Relaxed structures from a DFT study of gaseous NbEtCl4; name: tetrachloro(ethyl)niobium

They can include metastable forms and fragments. An ion may have rearranged or come apart. Learned potentials proposed many of the starting structures.

The neutral form of NbEtCl4 (2 C, 4 Cl, 5 H and 1 Nb atoms, singlet), relaxed in ωB97X-D3(BJ):
12
pbc="F F F"
Nb 0.359 0.06 1.368
C -0.797 0.114 -1.313
C 0.552 -0.314 -0.729
H -1.622 -0.472 -0.902
H -0.797 -0.039 -2.397
H -1 1.172 -1.134
H 1.372 0.279 -1.131
H 0.747 -1.373 -0.896
Cl 2.119 -0.411 2.695
Cl 1.12 2.166 0.805
Cl -1.574 0.909 2.214
Cl -0.48 -2.091 1.419

The cation of NbEtCl4 (2 C, 4 Cl, 5 H and 1 Nb atoms, charge +1, doublet), relaxed in ωB97X-D3(BJ):
12
pbc="F F F"
Nb -0.393 0.351 1.736
C 0.049 0.035 -1.799
C 0.605 -0.642 -0.608
H -1.03 -0.092 -1.898
H 0.502 -0.446 -2.683
H 0.313 1.092 -1.852
H 1.628 -0.417 -0.313
H 0.258 -1.645 -0.371
Cl 0.53 2.168 0.879
Cl -2.247 -0.39 0.787
Cl -1.206 1.17 3.616
Cl 0.993 -1.185 2.505

The anion of NbEtCl4 (2 C, 4 Cl, 5 H and 1 Nb atoms, charge -1, doublet), relaxed in ωB97X-D3(BJ):
12
pbc="F F F"
Nb 0.581 0.064 1.246
C -1.061 -0.148 -1.092
C 0.439 0.097 -0.884
H -1.367 -1.11 -0.67
H -1.323 -0.16 -2.156
H -1.661 0.635 -0.618
H 0.74 1.066 -1.288
H 1.035 -0.699 -1.335
Cl -1.33 -0.283 2.558
Cl 0.973 -2.316 1.081
Cl 2.786 0.407 1.954
Cl 0.187 2.448 1.204

The neutral form of NbEtCl3 (2 C, 3 Cl, 5 H and 1 Nb atoms, doublet), relaxed in ωB97X-D3(BJ):
11
pbc="F F F"
Nb 1.545 -0.105 0.396
C -1.267 0.377 -0.752
C -0.547 -0.315 0.406
H -1.102 1.457 -0.73
H -2.347 0.207 -0.708
H -0.915 0.004 -1.718
H -0.714 -1.402 0.402
H -0.89 0.051 1.383
Cl 1.738 2.144 0.682
Cl 2.074 -1.189 -1.536
Cl 2.426 -1.23 2.176

The cation of NbEtCl3 (2 C, 3 Cl, 5 H and 1 Nb atoms, charge +1, singlet), relaxed in ωB97X-D3(BJ):
11
pbc="F F F"
Nb 1.287 0.047 0.297
C -1.083 0.29 -0.678
C -0.656 -0.55 0.532
H -0.25 0.853 -1.172
H -1.785 1.073 -0.396
H -1.48 -0.332 -1.478
H -0.776 -1.628 0.408
H -1.073 -0.224 1.488
Cl 1.433 2.222 0.676
Cl 2.067 -0.754 -1.612
Cl 2.316 -0.997 1.936

The anion of NbEtCl3 (2 C, 3 Cl, 5 H and 1 Nb atoms, charge -1, triplet), relaxed in ωB97X-D3(BJ):
11
pbc="F F F"
Nb 1.555 -0.111 0.383
C -1.286 0.358 -0.714
C -0.6 -0.361 0.454
H -1.062 1.43 -0.698
H -2.38 0.252 -0.706
H -0.928 -0.029 -1.674
H -0.842 -1.435 0.437
H -0.976 0.026 1.414
Cl 1.91 2.252 0.535
Cl 2.225 -1.066 -1.707
Cl 2.383 -1.317 2.277
